Relaxed surfaces of Ti5Si (R32)

Miller indices refer to the conventional cell with roughly a = 5.0 Å, c = 13.3 Å. A slab's termination, or an adsorbate's site, needn't be the most stable one. Unless it was free, the lattice is the bulk crystal's, which may come from another functional.

A (0001) slab (4 Si and 20 Ti atoms), relaxed in r2SCAN with the first 12 atoms held:
24
Lattice="5.0331 0 0 -2.5165 4.3588 0 0 0 30.3838" pbc="T T F"
Ti 1.519 0.274 11.772
Ti 4.036 1.179 11.772
Ti 1.994 2.906 11.772
Ti 0 2.906 13.776
Si 0 0 13.983
Ti 2.517 1.453 14.19
Ti -0.522 1.453 16.194
Ti 1.519 3.18 16.194
Ti -0.997 4.085 16.194
Ti 2.517 1.453 18.198
Si 0 2.906 18.405
Ti 0 0 18.612
Ti -0.962 1.679 7.376
Ti 1.543 2.686 7.376
Ti -0.581 4.352 7.376
Ti 0 0 9.318
Si 2.517 1.453 9.557
Ti 0 2.906 9.752
Ti -0.998 1.734 20.622
Ti 1.514 2.628 20.622
Ti -0.516 4.356 20.622
Ti 0 0 22.481
Si 2.517 1.453 22.858
Ti 0 2.906 22.94

A (11-23) slab (5 Si and 25 Ti atoms), relaxed in r2SCAN with the first 8 atoms held:
30
Lattice="5.2913 0 0 2.3937 8.3825 0 0 0 24.1907" pbc="T T F"
Ti 4.343 4.804 10.279
Ti 4.572 0.205 11.724
Si 5.543 2.95 11.827
Ti 6.514 5.695 11.929
Ti 2.898 3.42 12.054
Ti 3.846 6.742 12.054
Ti 1.949 0.954 12.466
Ti 4.572 4.738 13.911
Ti 4.07 7.911 7.447
Si 2.715 2.313 7.515
Ti 5.404 2.785 7.601
Ti 6.146 5.983 7.624
Ti 3.513 4.995 7.718
Ti 4.342 0.235 8.092
Ti 1.668 4.073 9.558
Si 2.629 6.779 9.617
Ti 1.234 1.149 9.664
Ti 5.292 7.27 9.848
Ti 3.925 2.217 9.855
Si 5.559 7.52 13.998
Ti 4.169 1.833 14.08
Ti 1.464 2.914 14.235
Ti 2.902 7.976 14.297
Ti 1.899 5.517 14.683
Ti 2.277 0.957 15.972
Si 3.269 3.657 16.052
Ti 4.204 6.427 16.093
Ti 5.853 4.04 16.46
Ti 6.669 7.417 16.456
Ti 4.81 1.673 16.78

A (11-20) slab (5 Si and 25 Ti atoms), relaxed in r2SCAN with the first 11 atoms held:
30
Lattice="5.2913 0 0 0.5038 7.2853 0 0 0 25.7633" pbc="T T F"
Ti 1.675 1.101 10.864
Si 0.252 3.643 10.864
Ti 4.12 6.185 10.864
Ti 3.846 2.199 12.383
Ti 1.949 5.086 12.383
Ti 0 0 12.858
Si 2.646 0 13.38
Ti 1.223 2.542 13.38
Ti 4.572 4.743 13.38
Ti 4.343 1.443 14.9
Ti 1.452 5.842 14.9
Ti 3.857 2.323 7.304
Ti 1.939 4.962 7.304
Ti 0 0 7.732
Si 2.646 0 8.301
Ti 1.208 2.519 8.453
Ti 4.587 4.766 8.453
Ti 4.341 1.438 9.804
Ti 1.454 5.848 9.804
Ti 2.898 3.643 10.346
Ti 2.898 3.643 15.387
Ti 1.652 1.082 15.856
Si 0.252 3.643 15.881
Ti 4.143 6.203 15.856
Ti 3.862 2.207 17.45
Ti 1.933 5.078 17.45
Ti 0 0 17.917
Si 2.646 0 18.244
Ti 1.2 2.535 18.222
Ti 4.595 4.75 18.222

A (10-11) slab (4 Si and 20 Ti atoms), relaxed in r2SCAN with the first 10 atoms held:
24
Lattice="5.0331 0 0 -2.5165 4.6545 0 0 0 30.2487" pbc="T T F"
Si 0 3.008 11.921
Ti 1.519 0.821 12.35
Ti 2.517 3.264 13.366
Ti -0.522 1.361 13.991
Ti 0 4.111 14.617
Ti 1.519 1.9 15.632
Si 2.517 4.368 16.062
Ti -0.997 2.182 16.491
Ti 0 4.625 17.507
Ti 1.994 2.721 18.132
Ti -1.048 3.813 7.434
Si 2.483 1.688 7.97
Ti 1.478 4.15 8.166
Ti 0.055 1.887 9.193
Ti -0.517 4.615 9.864
Ti 2.489 2.788 10.449
Ti 4.025 0.562 11.496
Ti 0.003 0.833 18.729
Ti -0.982 3.265 19.809
Si 2.533 1.085 20.214
Ti 1.542 3.587 20.609
Ti 0.134 1.306 21.594
Ti -0.34 4.054 22.315
Ti 2.583 2.194 22.636

A (01-12) slab (4 Si and 20 Ti atoms), relaxed in r2SCAN with the first 9 atoms held:
24
Lattice="5.0331 0 0 0 5.2913 0 0 0 28.1701" pbc="T T F"
Ti 0 2.178 12.093
Ti 4.036 4.847 12.436
Ti 1.519 4.35 13.192
Ti 2.517 1.727 13.535
Si 0 0.756 14.635
Ti 4.511 3.401 14.635
Ti 2.517 5.076 15.736
Ti 1.519 2.453 16.079
Ti 4.036 1.956 16.835
Ti 4.533 2.842 7.356
Si 4.987 0.116 7.596
Ti 2.534 4.521 8.484
Ti 1.571 1.915 8.709
Ti 4.049 1.51 9.616
Ti 0.043 4.074 9.919
Ti 1.994 0.519 10.972
Si 2.496 3.171 10.983
Ti 5.022 4.627 17.19
Ti 1.991 0.993 18.282
Si 2.517 3.658 18.271
Ti 0.087 2.693 19.288
Ti 3.999 0.013 19.75
Ti 1.485 4.837 20.463
Ti 2.602 2.31 20.591

A (02-21) slab (10 Si and 50 Ti atoms), relaxed in r2SCAN:
60
Lattice="5.0331 0 0 0 17.9249 0 0 0 25.4528" pbc="T T F"
Si 4.991 6.544 7.655
Ti 1.476 8.772 7.894
Ti 4.321 17.888 7.851
Ti 4.788 4.08 8.323
Ti 4.993 11.193 8.336
Ti 2.636 2.011 8.394
Ti 2.102 13.22 8.422
Ti 2.527 6.069 8.702
Ti 4.012 8.594 8.846
Ti 4.908 15.082 8.903
Ti 1.64 17.4 8.856
Si 2.457 10.721 9.437
Si 0.143 1.693 9.526
Ti 1.574 3.812 10.119
Ti 3.956 12.826 10.145
Ti 0.013 6.241 10.284
Ti 2.456 15.209 10.356
Ti 1.942 8.268 10.496
Ti 4.473 17.239 10.493
Ti 4.915 10.226 10.888
Ti 2.466 1.211 10.976
Ti 4.06 3.667 10.963
Ti 1.434 12.659 10.992
Si 2.532 5.841 11.588
Si 4.972 14.814 11.678
Ti 3.979 7.983 12.269
Ti 1.461 16.953 12.321
Ti 2.416 10.412 12.374
Ti 5.01 1.456 12.451
Ti 2.007 3.421 12.726
Ti 4.411 12.384 12.726
Ti 5.01 5.386 13.002
Ti 1.461 7.815 13.131
Ti 2.416 14.356 13.079
Ti 3.979 16.784 13.184
Si 4.972 9.954 13.775
Si 2.532 1.001 13.865
Ti 4.06 3.175 14.49
Ti 2.466 5.631 14.477
Ti 1.434 12.108 14.461
Ti 4.915 14.542 14.564
Ti 4.473 7.528 14.959
Ti 1.942 16.5 14.957
Ti 2.456 9.559 15.097
Ti 0.013 0.601 15.169
Ti 1.574 3.03 15.333
Ti 3.956 11.941 15.308
Si 0.143 5.15 15.927
Si 2.457 14.046 16.016
Ti 4.908 9.685 16.55
Ti 1.64 7.368 16.596
Ti 4.012 16.174 16.607
Ti 2.527 0.774 16.751
Ti 2.102 11.547 17.031
Ti 4.788 2.762 17.13
Ti 2.636 4.832 17.058
Ti 4.993 13.575 17.117
Ti 4.321 6.88 17.602
Ti 1.476 15.995 17.559
Si 4.991 0.299 17.798

A (21-31) slab (7 Si and 35 Ti atoms), relaxed in r2SCAN with the first 14 atoms held:
42
Lattice="5.2913 0 0 -1.89 11.214 0 0 0 25.6504" pbc="T T F"
Si 2.646 0.565 11.19
Ti 1.452 6.599 11.36
Ti 2.178 9.301 11.761
Ti 4.343 2.312 12.347
Ti 2.898 4.562 12.316
Ti -1.171 7.157 12.255
Si 0.252 4.679 12.825
Ti -0.941 10.713 12.995
Ti 1.675 2.202 13.396
Ti 3.617 0.057 13.89
Ti 1.949 6.427 13.982
Ti 0.504 8.676 13.951
Si 3.149 8.794 14.46
Ti 3.846 3.614 14.63
Ti 4.211 1.091 7.409
Ti 2.887 3.378 7.355
Ti -0.99 5.883 7.605
Si 0.189 3.43 7.917
Ti -0.886 9.555 7.985
Ti 1.633 1.123 8.594
Ti 1.868 5.206 8.98
Ti 0.548 7.569 8.986
Ti 1.74 10.172 9.091
Si 3.23 7.579 9.52
Ti 3.811 2.457 9.71
Ti -0.744 5.167 10.161
Ti 1.236 3.032 10.641
Ti -0.001 0.445 10.688
Ti -0.443 9.406 10.661
Ti -0.745 6.331 15.003
Ti 1.183 4.203 15.413
Ti 0.117 1.562 15.546
Ti -0.398 10.521 15.641
Si 2.73 1.633 16.016
Ti 1.52 7.686 16.326
Ti 2.245 10.453 16.562
Ti -1.167 8.286 17.014
Ti 2.923 5.518 17.201
Ti 4.459 3.18 17.362
Si 0.294 5.661 17.547
Ti 1.155 0.627 17.81
Ti 1.687 3.395 17.949

A (11-26) slab (7 Si and 35 Ti atoms), relaxed in r2SCAN with the first 15 atoms held:
42
Lattice="7.3027 0 0 -3.4688 7.9977 0 0 0 25.4795" pbc="T T F"
Ti -1.009 5.897 10.985
Ti 1.578 7.019 11.175
Si 4.016 1.742 11.33
Ti 2.985 4.462 11.486
Ti 5.573 3.702 12.333
Ti 4.199 6.871 12.333
Ti 6.293 1.146 12.646
Ti 1.578 2.268 12.836
Si 0.548 4.989 12.991
Ti -0.483 7.709 13.147
Ti 4.199 2.12 13.994
Ti 2.104 6.949 13.994
Ti 2.824 4.392 14.307
Ti -1.89 5.515 14.497
Si 0.548 0.237 14.652
Ti 5.414 2.007 7.448
Ti 3.812 5.006 7.513
Ti 2.421 7.359 7.666
Ti 1.029 0.561 7.918
Si 0.192 3.273 8.081
Ti -1.021 5.86 8.221
Ti 3.84 0.302 8.985
Ti 1.68 5.255 9.022
Ti 2.521 2.658 9.21
Ti 5.062 3.747 9.548
Si 3.998 6.498 9.678
Ti 6.443 1.206 9.84
Ti 1.752 0.464 10.632
Ti 0.41 3.62 10.707
Ti -0.479 2.984 14.831
Ti 0.723 5.372 15.593
Ti 2.106 2.209 15.732
Ti -0.678 7.644 15.997
Ti 5.444 0.822 16.08
Si 4.393 3.556 16.342
Ti 3.429 6.25 16.339
Ti 0.655 0.615 17.351
Ti -1.215 5.379 17.38
Ti -0.674 2.862 17.607
Ti 1.924 4.163 17.65
Si 1.182 6.809 17.719
Ti 3.543 1.443 17.915
